Relaxed structures from a DFT study of Ir on Al's site in AlN (P63mc)

They can include metastable forms, forms that only their symmetry keeps from distorting, and reference structures, such as a clean host or a free molecule. Many lattices were held, and may come from another functional. Learned potentials proposed many of the starting structures, and made any amorphous part.

A supercell with the defect (79 Al, 1 Ir and 80 N atoms, charge +2), relaxed in r2SCAN:
160
Lattice="-12.4285 0 0 6.2142 -5.3817 9.9579 -1.5536 13.4542 0" pbc="T T T"
Al -9.254 1.849 0.03
Al -6.2 1.805 0.003
Al -3.122 1.806 0.002
Al -12.495 1.85 0.03
Al -10.874 4.494 0.004
Al -7.757 4.498 0.008
Al -4.661 4.488 0.009
Al -1.563 4.496 0.003
Al -12.429 7.159 0.001
Al -9.312 7.162 0.006
Al -6.213 7.174 0.01
Al -3.116 7.162 0.007
Al -10.861 9.782 0.031
Al -1.568 9.782 0.03
Al -7.758 9.858 0.008
Al -4.67 9.858 0.008
Al -9.244 12.589 0.031
Al -6.214 12.561 0.003
Al -3.185 12.59 0.03
N -10.875 -0.897 1.828
N -7.762 -0.894 1.901
N -4.661 -0.896 1.897
N -1.559 -0.894 1.9
N -9.316 1.797 1.9
N -6.215 1.792 1.898
N -3.107 1.793 1.897
N -0.006 1.798 1.899
N -10.876 4.483 1.899
N -7.767 4.487 1.908
N -4.66 4.486 1.91
N -1.553 4.484 1.898
N -9.319 7.173 1.908
N -6.214 7.175 1.917
N -3.11 7.173 1.908
N -0.001 7.176 1.898
N -10.875 9.86 1.901
N -7.766 9.866 1.909
N -4.663 9.866 1.908
N -1.554 9.86 1.9
Al -10.876 0.934 2.485
Al -7.759 0.903 2.505
Al -4.66 0.899 2.494
Al -1.562 0.904 2.504
Al -9.322 3.6 2.498
Al -6.212 3.586 2.492
Al -3.106 3.588 2.492
Al -0.002 3.601 2.499
Al -10.877 6.277 2.491
Al -7.766 6.278 2.501
Al -4.662 6.276 2.501
Al -1.553 6.276 2.492
Al -9.313 8.962 2.497
Al -6.214 8.967 2.501
Al -3.115 8.962 2.498
Al -0.001 8.959 2.504
Al -10.844 11.643 2.486
Al -1.585 11.643 2.486
Al -7.757 11.659 2.499
Al -4.671 11.659 2.499
N -9.331 -1.786 4.369
N -6.216 -1.788 4.391
N -3.104 -1.789 4.391
N 0.01 -1.787 4.369
N -7.769 0.899 4.392
N -4.659 0.898 4.39
N -1.552 0.898 4.391
N 1.553 0.887 4.368
N -9.326 3.584 4.391
N -6.214 3.583 4.391
N -3.103 3.585 4.39
N 0.002 3.585 4.391
N -7.767 6.28 4.421
N -4.662 6.28 4.421
N -1.55 6.276 4.39
N 1.551 6.277 4.389
N -9.326 8.975 4.391
N -6.214 8.969 4.42
N -3.102 8.975 4.391
N 0 8.97 4.392
Al -7.771 -0.892 4.979
Al -4.66 -0.892 4.982
Al -1.55 -0.891 4.979
Al 1.553 -0.894 4.988
Al -9.323 1.79 4.979
Al -6.212 1.789 4.982
Al -3.106 1.792 4.982
Al -0.001 1.794 4.981
Al -7.77 4.467 4.97
Al -4.657 4.467 4.968
Al -1.551 4.482 4.98
Al 1.551 4.483 4.981
Al -9.337 7.181 4.969
Al -6.214 7.175 4.974
Al -3.091 7.181 4.969
Al 0 7.174 4.979
Al -7.78 9.878 4.971
Al -4.648 9.877 4.971
Al -1.548 9.871 4.979
Al 1.548 9.871 4.979
N -6.228 -3.577 6.873
N -3.094 -3.578 6.874
N 0.002 -3.581 6.877
N 3.104 -3.581 6.876
N -7.775 -0.896 6.875
N -4.66 -0.898 6.881
N -1.546 -0.896 6.876
N 1.552 -0.896 6.878
N -6.215 1.788 6.882
N -3.104 1.787 6.881
N 0.004 1.792 6.877
N 3.101 1.787 6.876
N -7.771 4.466 6.874
N -4.658 4.466 6.874
N -1.553 4.483 6.881
N 1.553 4.484 6.881
N -9.337 7.184 6.873
N -3.092 7.183 6.873
N 0 7.179 6.878
N -6.215 7.175 6.973
Al -7.814 6.251 7.381
Al -4.615 6.251 7.381
Al -6.215 9.023 7.382
Al -6.221 -1.778 7.46
Al -3.1 -1.778 7.462
Al 0.003 -1.789 7.473
Al 3.103 -1.789 7.472
Al -7.773 0.896 7.466
Al -4.658 0.896 7.468
Al -1.547 0.897 7.468
Al 1.55 0.895 7.474
Al -6.215 3.574 7.461
Al -3.096 3.574 7.463
Al 0 3.582 7.469
Al 3.095 3.574 7.462
Al -1.542 6.273 7.46
Al 1.541 6.274 7.461
Al -3.096 8.977 7.46
Al 0 8.973 7.463
Al 3.095 8.978 7.459
N -4.661 -4.39 9.331
N -7.85 6.233 9.33
N -4.581 6.233 9.332
N -1.553 -4.484 9.366
N 1.554 -4.487 9.365
N 4.66 -4.483 9.366
N -6.215 -1.781 9.362
N -3.104 -1.781 9.365
N 0 -1.791 9.373
N 3.106 -1.79 9.37
N -4.657 0.901 9.37
N -1.548 0.899 9.37
N 1.55 0.896 9.374
N 4.657 0.902 9.368
N -6.214 3.589 9.368
N -3.098 3.582 9.368
N 0 3.584 9.372
N 3.098 3.581 9.367
N -1.548 6.271 9.365
N 1.548 6.271 9.365
Ir -6.215 7.176 9.747
